Relaxed point defects in NdZnAsO (P4/nmm)

Each is one defect in a periodic cell, named by the atoms that it adds and removes. Nearby atoms may have rearranged, and its site needn't be the most stable one. Unless it was free, the lattice is the bulk crystal's, which may come from another functional.

One O vacancy (As16Nd16O15Zn16, charge +1, atomic moments summing to 0.4 μB), loosely relaxed in r2SCAN:
63
Lattice="-8.0774 -8.0774 0 8.0774 -8.0774 0 0 -8.0774 9.0452" pbc="T T T"
O -1.011 -15.143 0.008
O -0.998 -7.065 0.019
Nd 0.935 -15.143 1.24
Nd -3.036 -11.102 1.171
Nd 1.019 -11.106 1.17
Nd 5.041 -11.107 1.171
Nd 1.031 -7.066 1.185
Nd 5.037 -7.066 1.182
Nd 1.019 -3.026 1.17
Nd -2.939 -7.065 1.258
As 3.032 -13.152 2.917
As -5.043 -9.058 2.912
As -1.018 -17.149 2.973
As -5.046 -13.122 2.952
As -1.017 -13.139 2.973
As -1.003 -9.086 2.965
As 3.033 -9.089 2.954
As -1.004 -5.046 2.966
Zn -1.014 -19.178 4.532
Zn -3.041 -17.15 4.529
Zn 1.027 -17.148 4.491
Zn 3.031 -15.145 4.53
Zn -7.055 -13.128 4.516
Zn -3.043 -13.137 4.525
Zn 1.024 -13.141 4.497
Zn 5.043 -13.138 4.498
Zn -5.055 -11.088 4.499
Zn -1.015 -11.109 4.53
Zn 3.023 -11.124 4.504
Zn -3.035 -9.076 4.496
Zn 1.023 -9.081 4.515
Zn 3.025 -7.067 4.524
Zn -1.034 -15.144 4.578
Zn -0.989 -7.067 4.559
As 1.012 -19.173 6.072
As -3.071 -15.143 6.133
As 1.009 -15.146 6.085
As 5.052 -15.146 6.083
As -3.042 -11.097 6.073
As 1.009 -11.113 6.073
As 5.037 -11.113 6.074
As 1.041 -7.066 6.117
Nd -5.038 -17.244 7.793
Nd -5.038 -13.042 7.794
Nd -1.002 -21.207 7.868
Nd -1.006 -17.153 7.873
Nd 3.036 -17.147 7.856
Nd -1.005 -13.133 7.872
Nd 3.036 -13.14 7.855
Nd -1.002 -9.079 7.869
O -3.023 -21.2 9.039
O 1.062 -21.249 9.043
O -1.006 -19.181 9.044
O 3.034 -19.173 9.03
O 1.012 -17.163 9.043
O 5.054 -17.164 9.039
O -7.016 -17.114 9.044
O -3.079 -17.11 9.04
O 3.036 -15.143 9.043
O -3.078 -13.175 9.039
O 1.012 -13.123 9.042
O -1.006 -11.105 9.044
O 3.033 -11.113 9.029

One As vacancy (As15Nd16O16Zn16, charge -3), relaxed in r2SCAN:
63
Lattice="-8.0774 -8.0774 0 8.0774 -8.0774 0 0 -8.0774 9.0452" pbc="T T T"
O -0.942 -15.145 0.031
O 3.09 -7.07 0.036
Nd -2.999 -11.111 1.146
Nd 5.084 -11.107 1.146
Nd -2.969 -7.074 1.132
Nd 1.036 -7.071 1.112
Nd 1.072 -15.148 1.25
Nd 1.05 -11.126 1.158
Nd 5.103 -7.07 1.189
Nd 1.048 -3.018 1.154
As -1.024 -17.261 2.852
As -5.048 -13.163 2.923
As -1.022 -13.052 2.865
As -5.11 -9.119 2.946
As -1.018 -9.043 2.937
As 3.04 -9.047 2.918
As -1.019 -5.107 2.941
As 2.949 -13.108 2.98
Zn -2.969 -13.127 4.423
Zn 5.122 -9.079 4.425
Zn -4.974 -15.143 4.511
Zn 4.894 -13.282 4.483
Zn -5.076 -11.106 4.462
Zn -1.004 -11.075 4.468
Zn 3.011 -11.093 4.456
Zn 7.07 -11.14 4.47
Zn 1.025 -9.027 4.459
Zn -3.193 -8.931 4.483
Zn 1.016 -5.092 4.474
Zn 0.994 -17.09 4.616
Zn -0.698 -15.101 4.637
Zn -1.001 -7.076 4.589
Zn 1.016 -13.158 4.689
As -2.908 -15.146 6.003
Zn 1.415 -15.15 6.03
As -3.033 -11.106 6.011
As 5.044 -11.111 6.013
As 1 -19.289 6.053
As 5.114 -15.147 6.115
As 1.003 -10.97 6.057
As 1.106 -7.062 6.082
Nd -0.963 -21.235 7.844
Nd -5.009 -17.169 7.842
Nd -0.941 -17.2 7.765
Nd 3.08 -17.132 7.81
Nd 3.082 -13.165 7.811
Nd -5.007 -13.125 7.839
Nd -0.942 -13.1 7.769
Nd -0.965 -9.057 7.846
O -0.948 -15.15 8.912
O -2.982 -21.209 9.019
O 1.057 -21.222 9.031
O -0.972 -19.179 8.989
O 3.062 -19.193 9
O -7.021 -17.15 9.034
O -2.967 -17.161 8.999
O 1.043 -17.174 8.999
O 5.093 -17.164 9.019
O -4.996 -15.146 9.027
O -2.971 -13.136 9.006
O 1.044 -13.124 8.997
O -0.974 -11.118 8.984
O 3.063 -11.106 8.995

One As vacancy (As15Nd16O16Zn16, charge -1), relaxed in r2SCAN:
63
Lattice="-8.0774 -8.0774 0 8.0774 -8.0774 0 0 -8.0774 9.0452" pbc="T T T"
O -0.99 -15.147 0.021
O 1.016 -13.127 0.006
O 3.038 -11.114 0.009
O -7.063 -9.085 0.001
O 5.07 -9.093 0.014
O -5.051 -7.065 0.005
O -3.039 -5.044 0.012
Nd 0.99 -11.09 1.146
Nd 1.007 -7.066 1.098
Nd 1.02 -3.042 1.145
Nd 1.017 -15.145 1.229
Nd -3.025 -11.105 1.165
Nd 5.056 -11.107 1.183
Nd -3.036 -7.078 1.17
Nd 5.058 -7.054 1.177
As -5.077 -13.173 2.91
As -1.063 -13.051 2.878
As -5.012 -9.117 2.921
As 3.053 -9.108 2.924
As -0.978 -9.035 2.914
As -1.026 -5.032 2.922
As -0.905 -17.071 3.094
As 2.923 -13.268 3.117
Zn -3.003 -13.165 4.445
Zn -5.046 -11.12 4.449
Zn -0.992 -19.169 4.505
Zn -2.987 -17.12 4.494
Zn 5.015 -13.196 4.502
Zn -1.017 -11.085 4.453
Zn 3.002 -11.147 4.485
Zn 1.03 -9.094 4.459
Zn -3.049 -9.019 4.463
Zn 3.029 -7.088 4.507
Zn -0.981 -7.05 4.508
Zn 1.005 -5.044 4.457
Zn 1.147 -17.027 4.674
Zn 0.86 -13.27 4.658
Zn -0.781 -15.057 4.927
Zn 2.774 -15.235 5.052
As -3.034 -11.104 6.021
As 5.039 -11.106 6.032
As 1.028 -7.07 6.047
As 1.022 -19.18 6.06
As 5.166 -15.153 6.101
As -3.091 -15.128 6.076
As 0.992 -11.124 6.058
Nd -5.055 -17.152 7.849
Nd -1.043 -17.178 7.811
Nd 3.078 -17.177 7.823
Nd -1.048 -13.106 7.806
Nd 3.073 -13.117 7.816
Nd -0.994 -21.222 7.859
Nd -5.047 -13.132 7.859
Nd -0.998 -9.074 7.859
O 1.012 -17.145 8.936
O 1.008 -13.143 8.933
O -1.012 -19.167 8.993
O -3.028 -17.158 9.013
O -1.007 -15.142 8.951
O 3.04 -15.146 8.976
O 5.051 -13.125 9.012
O -1.013 -11.104 9.04
O 3.033 -11.115 9.004

One As vacancy (As15Nd16O16Zn16, charge -2, atomic moments summing to 0.5 μB), relaxed in r2SCAN:
63
Lattice="-8.0774 -8.0774 0 8.0774 -8.0774 0 0 -8.0774 9.0452" pbc="T T T"
O -0.946 -15.145 0.028
O 3.091 -7.067 0.047
Nd 1.049 -11.113 1.15
Nd -2.981 -7.068 1.147
Nd 1.034 -7.068 1.125
Nd 1.074 -15.145 1.217
Nd -3 -11.104 1.158
Nd 5.078 -11.109 1.158
Nd 5.103 -7.069 1.196
Nd 1.049 -3.024 1.15
As -1.03 -17.234 2.865
As -5.027 -13.153 2.931
As -1.029 -13.057 2.869
As 3.047 -9.059 2.926
As -1.024 -9.047 2.947
As -1.021 -5.092 2.949
As 2.979 -13.131 2.966
As -5.099 -9.083 2.964
Zn 0.983 -17.122 4.499
Zn -4.963 -15.146 4.515
Zn 4.906 -13.282 4.511
Zn 0.989 -13.164 4.505
Zn -2.97 -13.126 4.456
Zn -5.057 -11.1 4.458
Zn -1.031 -11.067 4.482
Zn 3.025 -11.106 4.456
Zn 7.048 -11.145 4.48
Zn 1.023 -9.058 4.452
Zn 5.109 -9.085 4.454
Zn -3.176 -8.931 4.511
Zn 1.024 -5.079 4.455
Zn -0.727 -15.142 4.574
Zn -1 -7.073 4.59
As 1 -19.219 6.035
As -2.888 -15.146 6.017
Zn 1.462 -15.145 5.969
As -3.04 -11.099 6.031
As 1.002 -11.068 6.035
As 5.041 -11.111 6.031
As 5.124 -15.146 6.134
As 1.108 -7.068 6.063
Nd -0.966 -21.232 7.849
Nd -5.01 -17.172 7.84
Nd -0.964 -17.194 7.804
Nd 3.096 -17.125 7.835
Nd 3.097 -13.165 7.834
Nd -5.01 -13.12 7.839
Nd -0.964 -13.097 7.803
Nd -0.966 -9.059 7.85
O -0.957 -15.145 8.934
O -2.976 -21.203 9.036
O 1.056 -21.21 9.025
O -5.012 -19.181 9.008
O -0.978 -19.177 8.999
O 3.066 -19.188 9.008
O -7.022 -17.157 9.026
O -2.982 -17.159 9.013
O 1.044 -17.162 8.994
O 5.101 -17.166 9.035
O -4.995 -15.145 9.016
O -2.982 -13.132 9.013
O 1.044 -13.128 8.993
O -0.977 -11.115 8.999

One Nd vacancy (As16Nd15O16Zn16, charge -3), loosely relaxed in r2SCAN:
63
Lattice="-8.0774 -8.0774 0 8.0774 -8.0774 0 0 -8.0774 9.0452" pbc="T T T"
O -3.049 -13.102 0.028
O -5.023 -11.129 0.034
O -1.027 -11.084 0.028
O 3.053 -11.083 0.034
O -3.002 -9.109 0.028
O 1.011 -9.086 0.017
O 5.027 -9.11 0.028
O -1.004 -7.067 0.018
O 3.031 -7.067 0.02
O -3.003 -5.026 0.029
O 1.011 -5.048 0.017
O -1.029 -3.051 0.029
Nd 1.009 -11.169 1.173
Nd -3.029 -11.106 1.207
Nd 5.047 -11.106 1.208
Nd -3.09 -7.068 1.17
Nd 1.01 -7.067 1.185
Nd 5.111 -7.068 1.171
Nd 1.008 -2.964 1.171
As -1.028 -17.18 2.93
As -1.025 -13.106 2.93
As 3.06 -13.101 2.935
As -5.02 -9.112 2.933
As -5.047 -13.128 2.986
As -1 -9.08 2.993
As 3.032 -9.082 2.985
As -0.997 -5.054 2.995
Zn 1.014 -17.151 4.424
Zn -0.99 -15.142 4.445
Zn 3.006 -15.144 4.444
Zn 1.016 -13.133 4.424
Zn -1.032 -19.155 4.538
Zn -7.057 -13.111 4.538
Zn -3 -13.103 4.513
Zn 5.033 -13.101 4.519
Zn -5.026 -11.083 4.538
Zn -1.037 -11.131 4.538
Zn 3.057 -11.127 4.539
Zn -3.048 -9.111 4.515
Zn 1.021 -9.099 4.531
Zn 5.077 -9.108 4.514
Zn -5.025 -15.145 4.558
Zn -1.029 -7.068 4.568
As 1.01 -15.143 6.035
As 1.01 -19.138 6.059
As -2.971 -15.144 6.056
As 4.99 -15.145 6.057
As -3.034 -11.113 6.136
As 1.009 -11.149 6.054
As 5.048 -11.1 6.137
As 1.016 -7.069 6.089
Nd -0.967 -21.244 7.917
Nd -1.015 -17.173 7.893
Nd 3.044 -17.175 7.896
Nd -5.081 -17.126 7.919
Nd -5.081 -13.166 7.919
Nd -1.015 -13.115 7.893
Nd 3.045 -13.114 7.895
Nd -0.968 -9.047 7.917
O 1.014 -21.03 8.91
O -4.871 -15.146 8.912
O 6.896 -15.145 8.909
O 1.013 -9.26 8.907

One Zn vacancy (As16Nd16O16Zn15, charge -2), loosely relaxed in r2SCAN:
63
Lattice="-8.0774 -8.0774 0 8.0774 -8.0774 0 0 -8.0774 9.0452" pbc="T T T"
O -0.984 -15.144 0.019
O -1.03 -7.065 0.021
O 3.028 -7.066 0.002
Nd 1.034 -15.147 1.211
Nd -3.049 -11.105 1.171
Nd 1.026 -11.105 1.174
Nd 5.031 -11.105 1.176
Nd -3.054 -7.067 1.222
Nd 0.996 -7.071 1.184
Nd 5.06 -7.069 1.172
Nd 1.025 -3.023 1.176
As -5.038 -13.156 2.948
As 3.033 -13.086 2.903
As -5.043 -9.129 2.899
As 3.036 -9.059 2.949
As -0.989 -17.153 2.983
As -0.986 -13.137 2.982
As -1.019 -9.082 2.98
As -1.017 -5.058 2.979
Zn 1.166 -17.022 4.508
Zn -5.048 -15.145 4.525
Zn 1.166 -13.271 4.51
Zn 4.911 -13.265 4.505
Zn -3.014 -13.123 4.506
Zn -5.052 -11.089 4.474
Zn -1.013 -11.106 4.531
Zn 3.026 -11.125 4.477
Zn 7.065 -11.108 4.529
Zn 1.011 -9.09 4.503
Zn 5.062 -9.089 4.506
Zn -3.17 -8.95 4.503
Zn 1.012 -5.046 4.501
Zn -0.987 -15.146 4.59
Zn -1.034 -7.07 4.585
As 1.016 -19.182 6.059
As -3.059 -15.143 6.09
As 0.99 -15.144 6.127
As 5.069 -15.146 6.122
As -3.043 -11.098 6.059
As 1.015 -11.111 6.058
As 5.036 -11.113 6.06
As 1.036 -7.065 6.088
Nd 3.031 -17.142 7.822
Nd 3.033 -13.146 7.82
Nd -1.01 -21.214 7.86
Nd -5.046 -17.179 7.862
Nd -1.003 -17.149 7.856
Nd -5.046 -13.111 7.859
Nd -1.006 -13.14 7.85
Nd -1.008 -9.075 7.861
O 1.012 -21.204 9.042
O -1.008 -19.182 9.044
O 3.032 -19.162 9.015
O -3.03 -17.159 9.043
O 1.01 -17.158 9.037
O 5.047 -17.161 9.034
O -5.042 -15.144 9.038
O -3.03 -13.128 9.044
O 1.008 -13.131 9.04
O 5.046 -13.13 9.036
O -1.008 -11.11 9.042
O 3.028 -11.129 9.015
O 1.012 -9.084 9.04

One interstitial As atom (As17Nd16O16Zn16, charge +1), loosely relaxed in r2SCAN:
65
Lattice="-8.0774 -8.0774 0 8.0774 -8.0774 0 0 -8.0774 9.0452" pbc="T T T"
O -7.049 -9.094 0.005
O 1.006 -9.101 0.093
O -0.991 -7.081 0.078
O 3.04 -7.071 0.109
O -3.056 -5.067 0.106
O 1.021 -5.059 0.091
O -0.994 -3.006 0.132
O 3.043 -11.215 0.188
O 5.137 -9.112 0.202
Nd -3.003 -11.135 1.062
Nd -3.015 -7.144 1.145
Nd 1.003 -15.153 1.155
Nd 0.949 -11.149 1.224
Nd 5.075 -7.021 1.24
Nd 1.075 -3.04 1.192
Nd 1.01 -7.074 1.267
Nd 5.087 -11.16 1.359
As -4.814 -9.339 2.741
As 2.959 -13.102 2.943
As -1.108 -13.042 2.884
As -0.933 -17.166 2.984
As -5.057 -13.15 2.994
As -0.97 -9.128 2.959
As 3.066 -9.135 3.014
As -1.035 -5.052 2.987
Zn 3.304 -15.254 3.855
Zn 1.189 -17.484 4.148
Zn -1.105 -15.115 4.349
Zn 0.933 -12.971 4.403
Zn -0.976 -7.096 4.426
Zn -7.077 -13.118 4.539
Zn -3.027 -13.107 4.544
Zn 5.014 -13.1 4.516
Zn -2.952 -9.192 4.5
Zn 1.032 -9.077 4.549
Zn 2.996 -7.084 4.541
Zn -1.01 -19.204 4.597
Zn -2.997 -17.173 4.571
Zn -4.965 -11.195 4.6
Zn -1.023 -11.109 4.587
Zn 3.013 -11.101 4.644
As 2.3 -15.986 5.854
As 4.914 -15.175 5.999
As 1.048 -19.152 6.073
As -3.057 -15.122 6.08
As 5.061 -11.123 6.111
As 0.977 -11.045 6.12
As 0.917 -7.042 6.094
As 0.476 -14.633 6.162
As -3.012 -11.099 6.175
Nd -0.993 -21.217 7.833
Nd -5.05 -17.176 7.826
Nd -0.944 -17.126 7.86
Nd 2.986 -13.178 7.883
Nd -5.035 -13.131 7.923
Nd -1.003 -9.113 7.943
Nd -1.049 -13.068 8.038
Nd 3.126 -17.281 8.202
O -2.995 -17.177 8.934
O -1.01 -23.219 9.044
O 0.995 -21.221 9.035
O -0.973 -19.189 8.966
O -5.05 -15.17 9.034
O 5.049 -13.171 8.975
O 3.031 -11.137 8.962

One interstitial As atom (As17Nd16O16Zn16, charge +3), loosely relaxed in r2SCAN:
65
Lattice="-8.0774 -8.0774 0 8.0774 -8.0774 0 0 -8.0774 9.0452" pbc="T T T"
O -3.023 -13.113 0.047
O -1.017 -11.108 0.046
O 3.038 -11.111 0.045
O -3.028 -9.092 0.047
O 5.043 -9.099 0.041
O -5.039 -11.096 0.052
O -3.035 -5.039 0.053
O -1.021 -3.02 0.052
Nd 0.994 -15.146 0.882
Nd -3.031 -11.103 1.205
Nd 1.007 -11.094 1.168
Nd 5.046 -11.106 1.208
Nd -3.012 -7.065 1.176
Nd 1.007 -7.064 1.18
Nd 5.03 -7.067 1.16
Nd 1.004 -3.043 1.168
As -5.017 -13.117 2.968
As -1.018 -9.11 2.971
As 3.048 -9.108 2.96
As -1.03 -5.046 2.977
As -0.999 -17.139 3.063
As -0.959 -13.161 3.1
As 2.988 -13.144 3.095
As -5.05 -9.079 3.056
As 1.008 -15.052 3.714
Zn 1.019 -17.586 4.508
Zn 1.02 -9.029 4.511
Zn -0.977 -7.075 4.541
Zn 2.988 -7.071 4.514
Zn 1.017 -5.078 4.524
Zn 3.398 -15.186 4.647
Zn -3.07 -13.139 4.579
Zn 5.106 -13.119 4.584
Zn -5.007 -11.187 4.601
Zn 7.034 -11.179 4.592
Zn -1.012 -11.03 4.606
Zn 3.043 -11.021 4.613
Zn -2.956 -9.127 4.576
Zn 4.987 -9.109 4.564
Zn -1.334 -15.194 4.737
Zn 1.023 -12.726 4.699
As 1.01 -15.107 6.128
As -3.014 -11.127 6.133
As 5.044 -11.106 6.133
As 1.015 -7.055 6.099
As 1.012 -19.265 6.182
As -3.169 -15.156 6.207
As 5.158 -15.152 6.203
As 1.013 -10.944 6.22
Nd -1.037 -21.169 7.859
Nd -5.014 -17.189 7.864
Nd -1.03 -17.191 7.912
Nd 3.051 -17.192 7.906
Nd -5.016 -13.095 7.86
Nd -1.035 -13.093 7.926
Nd 3.058 -13.092 7.923
Nd -1.046 -9.115 7.86
O 1.01 -21.152 8.979
O 1.008 -17.156 9.04
O -4.997 -15.142 9.007
O -1.001 -15.145 9.038
O 3.021 -15.146 9.031
O 7.015 -15.144 8.972
O 1.009 -13.129 9.041
O 1.006 -9.136 8.986

One interstitial As atom (As17Nd16O16Zn16, charge -1), loosely relaxed in r2SCAN:
65
Lattice="-8.0774 -8.0774 0 8.0774 -8.0774 0 0 -8.0774 9.0452" pbc="T T T"
O -3.003 -13.124 0.015
O 1.008 -13.132 0.011
O -5.059 -11.086 0.016
O -0.995 -11.131 0.021
O 3.018 -11.133 0.023
O -7.069 -9.083 0.016
O 5.074 -9.092 0.025
O -0.986 -7.071 0.049
O 3.017 -7.07 0.039
O -0.994 -3.009 0.03
O 1.019 -9.102 0.124
O 1.02 -5.044 0.128
Nd 1.007 -15.145 1.181
Nd -3.038 -11.102 1.195
Nd 1.016 -11.122 1.206
Nd 5.043 -11.117 1.2
Nd -3.054 -7.072 1.171
Nd 5.054 -7.067 1.186
Nd 1.021 -3.02 1.201
Nd 1.016 -7.074 1.26
As -1.117 -17.176 2.881
As -1.128 -13.104 2.872
As 3.141 -13.113 2.888
As -4.933 -9.111 2.882
As -5.01 -13.154 2.968
As -1.058 -9.066 2.955
As 3.07 -9.067 2.968
As -1.059 -5.076 2.959
Zn 1.011 -17.502 3.998
Zn 1.004 -12.792 3.992
Zn -5.017 -11.158 4.529
Zn 7.033 -11.154 4.525
Zn -1.048 -11.06 4.523
Zn 3.055 -11.061 4.534
Zn 1.004 -8.99 4.482
Zn 1.004 -5.143 4.483
Zn -2.991 -17.151 4.577
Zn 2.953 -15.151 4.644
Zn -5.016 -15.147 4.562
Zn -0.943 -15.144 4.641
Zn -2.993 -13.141 4.578
Zn 5.019 -13.137 4.581
Zn -3.06 -9.081 4.578
Zn -1.063 -7.073 4.55
As 1.008 -19.343 5.999
As 1.008 -16.336 5.989
As 0.993 -13.937 6.013
As 1.001 -10.943 5.997
As -3.002 -15.147 6.13
As 5.014 -15.149 6.132
As -3.028 -11.107 6.115
As 5.05 -11.11 6.114
As 0.993 -7.066 6.078
Nd -0.998 -21.21 7.871
Nd -5.06 -17.163 7.859
Nd -5.057 -13.131 7.86
Nd -0.999 -9.087 7.879
Nd -0.995 -17.189 7.969
Nd 3.04 -17.192 7.955
Nd -0.996 -13.102 7.979
Nd 3.035 -13.104 7.954
O -0.991 -23.224 9.039
O -3.067 -17.157 9.031
O -5.074 -15.147 9.032
O -3.069 -13.138 9.036

One interstitial As atom (As17Nd16O16Zn16, charge -3), loosely relaxed in r2SCAN:
65
Lattice="-8.0774 -8.0774 0 8.0774 -8.0774 0 0 -8.0774 9.0452" pbc="T T T"
O -0.963 -7.066 0.011
O 1.022 -5.055 -0.001
Nd -3.062 -7.031 1.025
Nd 1.021 -15.111 1.054
Nd -3.048 -11.105 1.149
Nd 1.033 -11.095 1.078
Nd 5.014 -11.101 1.066
Nd 1.023 -7.072 1.174
Nd 5.043 -7.074 1.155
Nd 1.023 -3.033 1.162
As 3.034 -12.516 2.752
As -0.983 -17.182 2.887
As -1.036 -9.105 2.884
As 3.03 -9.034 2.938
As -5.032 -13.177 2.965
As -0.901 -13.131 2.954
As -5.053 -9.638 3.037
As -1.127 -5.05 2.958
As 3.048 -15.141 3.117
Zn -2.971 -17.137 4.446
Zn -0.895 -15.148 4.435
Zn 0.955 -9.063 4.446
Zn -1.134 -7.067 4.434
Zn 0.941 -5.096 4.447
Zn 1.046 -17.231 4.506
Zn -2.943 -13.177 4.473
Zn 1.291 -13.04 4.549
Zn -0.987 -11.106 4.465
Zn 7.035 -11.116 4.47
Zn -3.063 -9.152 4.5
Zn 3.032 -7.079 4.476
Zn 4.758 -13.013 4.583
Zn -5.044 -11.342 4.749
Zn 3.028 -10.922 4.651
Zn 3.052 -14.628 5.383
As -2.991 -15.17 6.025
As 0.978 -7.088 6.011
As 0.92 -19.286 6.095
As -2.939 -11.207 6.099
As 0.957 -11.039 6.107
As 5.104 -11.017 6.119
As 0.844 -15.352 6.191
As 5.237 -15.375 6.206
Nd -5.057 -13.117 7.726
Nd -1.031 -21.217 7.815
Nd -5.053 -17.182 7.78
Nd 3.035 -17.124 7.79
Nd -0.969 -13.147 7.827
Nd 3.033 -13.102 7.845
Nd -0.999 -17.171 7.871
Nd -0.999 -9.108 7.865
O 3.026 -19.162 8.844
O 1.01 -21.193 8.931
O -5.059 -15.132 8.865
O -3.038 -13.113 8.916
O -1.028 -19.2 9.021
O -3.067 -17.168 9.009
O 5.032 -17.156 9.031
O 1.029 -17.148 9.029
O 3.034 -15.146 9.03
O 7.04 -15.144 9.016
O 5.045 -13.129 9.042
O -0.978 -11.138 9.025
O 3.027 -11.086 8.991
O 1.039 -9.093 9.018

One interstitial As atom (As17Nd16O16Zn16, charge +2, atomic moments summing to 0.6 μB), loosely relaxed in r2SCAN:
65
Lattice="-8.0774 -8.0774 0 8.0774 -8.0774 0 0 -8.0774 9.0452" pbc="T T T"
O -3.024 -13.099 0.034
O -5.031 -11.079 0.029
O -1.003 -11.079 0.03
O 3.026 -11.081 0.026
O -7.067 -9.069 0.015
O -3.03 -9.066 0.037
O 1.01 -9.058 0.024
O 5.049 -9.066 0.026
O -5.019 -7.038 0.004
O -0.999 -7.039 0.003
O 3.027 -7.039 0.005
O -3.027 -5.025 0.031
O -1.02 -3.009 0.014
Nd 1.003 -15.053 1.037
Nd 1.007 -3.045 1.115
Nd -3.008 -11.097 1.195
Nd 1.01 -11.069 1.196
Nd 5.027 -11.092 1.189
Nd -3.01 -7.038 1.178
Nd 1.01 -7.045 1.187
Nd 5.03 -7.042 1.175
As -1.102 -17.265 3.037
As -5.039 -13.121 2.983
As -1.009 -13.11 3.016
As 3.043 -13.081 3.019
As -1.049 -9.079 2.987
As 3.056 -9.071 2.982
As -0.992 -5.034 2.973
As -4.983 -9.187 3.064
As 1.094 -15.838 3.858
Zn 0.984 -18.127 4.213
Zn -3.043 -13.076 4.528
Zn 5.095 -13.058 4.502
Zn 1.008 -9.037 4.538
Zn 3.007 -7.055 4.532
Zn -0.978 -7.049 4.516
Zn 1.02 -5.079 4.544
Zn -3.098 -17.159 4.644
Zn -1.262 -15.029 4.612
Zn 1 -12.915 4.589
Zn -1.019 -11.057 4.568
Zn 3.02 -11.047 4.567
Zn -4.944 -11.245 4.686
Zn 6.943 -11.235 4.683
Zn -2.978 -9.06 4.652
Zn 3.256 -14.865 4.757
As 1.036 -15.037 6.144
As 1.005 -10.995 6.14
As 1.01 -7.052 6.108
As 1.007 -19.26 6.247
As -3.088 -15.115 6.172
As 5.145 -15.104 6.173
As -2.992 -11.091 6.176
As 5.004 -11.091 6.177
Nd -1.025 -21.167 7.874
Nd -5.042 -17.141 7.887
Nd -1.018 -17.147 7.91
Nd 3.042 -17.146 7.907
Nd -5.026 -13.094 7.878
Nd -1.036 -13.08 7.887
Nd 3.064 -13.077 7.898
Nd -1.006 -9.067 7.882
O 1.01 -21.125 9.013
O 7.043 -15.115 9.033
O 1.01 -13.129 9.008

One interstitial As atom (As17Nd16O16Zn16, charge -2, atomic moments summing to 0.5 μB), loosely relaxed in r2SCAN:
65
Lattice="-8.0774 -8.0774 0 8.0774 -8.0774 0 0 -8.0774 9.0452" pbc="T T T"
O -0.955 -7.07 0.006
O 1.023 -5.053 0.003
O 5.042 -5.05 0.003
Nd 1.011 -15.125 1.039
Nd -3.055 -7.045 1.005
Nd -3.049 -11.103 1.142
Nd 1.033 -11.098 1.112
Nd 5.019 -11.1 1.095
Nd 1.024 -7.072 1.177
Nd 5.04 -7.073 1.155
Nd 1.023 -3.028 1.155
As -0.986 -17.175 2.892
As -0.947 -13.12 2.919
As 3.036 -12.563 2.87
As -1.035 -9.098 2.891
As -1.069 -5.045 2.915
As -5.036 -13.164 2.977
As -5.046 -9.663 3.034
As 3.038 -9.055 2.959
As 3.046 -15.206 3.103
Zn -0.942 -15.147 4.412
Zn -1.087 -7.069 4.416
Zn -2.978 -17.151 4.465
Zn 1.046 -17.215 4.496
Zn -2.962 -13.16 4.475
Zn 1.132 -13.058 4.484
Zn 4.933 -13.058 4.49
Zn -1.004 -11.095 4.459
Zn 7.057 -11.108 4.459
Zn -3.061 -9.13 4.497
Zn 0.971 -9.073 4.456
Zn 3.031 -7.076 4.466
Zn 0.956 -5.081 4.458
Zn 3.033 -10.935 4.702
Zn -5.044 -11.34 4.777
Zn 3.033 -14.716 5.34
As -2.99 -15.162 6.025
As 0.974 -7.08 6.014
As 0.921 -19.252 6.11
As -2.937 -11.173 6.115
As 0.948 -11.068 6.104
As 5.115 -11.069 6.11
As 0.835 -15.26 6.165
As 5.223 -15.257 6.181
Nd -5.056 -13.114 7.748
Nd -1.024 -21.205 7.832
Nd -5.055 -17.178 7.773
Nd 3.03 -17.138 7.811
Nd -0.975 -13.137 7.839
Nd -1.004 -9.102 7.846
Nd -0.996 -17.168 7.858
Nd 3.031 -13.11 7.865
O 3.026 -19.168 8.898
O -5.062 -15.137 8.864
O -3.042 -13.106 8.941
O 1.017 -21.186 8.956
O -1.012 -19.184 9.034
O -3.057 -17.174 8.987
O 1.031 -17.154 9.028
O 5.031 -17.159 9.022
O 3.033 -15.15 9.032
O 7.032 -15.147 9.007
O -0.99 -11.122 9.031
O 3.026 -11.088 8.977
O 1.029 -9.097 8.996

One interstitial Nd atom (As16Nd17O16Zn16, charge +3), relaxed in r2SCAN:
65
Lattice="-8.0774 -8.0774 0 8.0774 -8.0774 0 0 -8.0774 9.0452" pbc="T T T"
O -3.045 -13.094 0.028
O -5.028 -11.111 0.035
O -1.036 -11.086 0.034
O 3.053 -11.094 0.034
O -3.017 -9.103 0.04
O 1.009 -9.083 0.012
O 5.035 -9.11 0.025
O -1.007 -7.065 0.018
O 3.028 -7.064 0.006
O -3.014 -5.024 0.042
O 1.009 -5.045 0.014
O -1.033 -3.041 0.035
Nd 0.982 -15.132 0.316
Nd 1.007 -11.109 1.139
Nd 5.047 -7.064 1.128
Nd 1.007 -3.018 1.143
Nd -3.031 -11.102 1.241
Nd 5.048 -11.101 1.24
Nd -3.034 -7.064 1.151
Nd 1.009 -7.065 1.203
As -5.057 -13.133 2.963
As -1.011 -13.117 3.043
As -0.991 -9.069 2.972
As 3.02 -9.076 2.963
As -0.989 -5.06 2.972
As -1.025 -17.174 3.051
As 3.044 -13.095 3.067
As -5.02 -9.122 3.075
Nd 1.038 -15.162 3.18
Zn -3.098 -13.135 4.53
Zn 5.131 -13.12 4.537
Zn -1.002 -11.03 4.548
Zn -2.944 -9.088 4.547
Zn 1.02 -9.053 4.53
Zn 4.972 -9.077 4.538
Zn 3 -7.066 4.534
Zn 1.021 -5.087 4.531
Zn -5.036 -11.2 4.582
Zn 7.067 -11.18 4.554
Zn 3.031 -11.021 4.571
Zn -0.966 -7.067 4.561
Zn 1.015 -17.497 4.695
Zn -1.311 -15.14 4.729
Zn 3.351 -15.136 4.743
Zn 1.01 -12.812 4.694
As 1.012 -15.156 5.991
As -3.014 -11.121 6.081
As 5.051 -11.092 6.08
As 1.027 -7.072 6.119
As 1.01 -19.287 6.188
As -3.134 -15.142 6.19
As 5.161 -15.141 6.199
As 1.01 -11.014 6.186
Nd -1.133 -21.072 7.758
Nd -4.931 -17.269 7.78
Nd -4.924 -13.012 7.777
Nd -1.125 -9.21 7.761
Nd -1.011 -17.16 7.906
Nd 3.033 -17.169 7.902
Nd -1.01 -13.123 7.907
Nd 3.031 -13.113 7.903
O 1.004 -21.059 8.791
O -4.922 -15.14 8.834
O 6.923 -15.139 8.772
O 1.004 -9.216 8.804
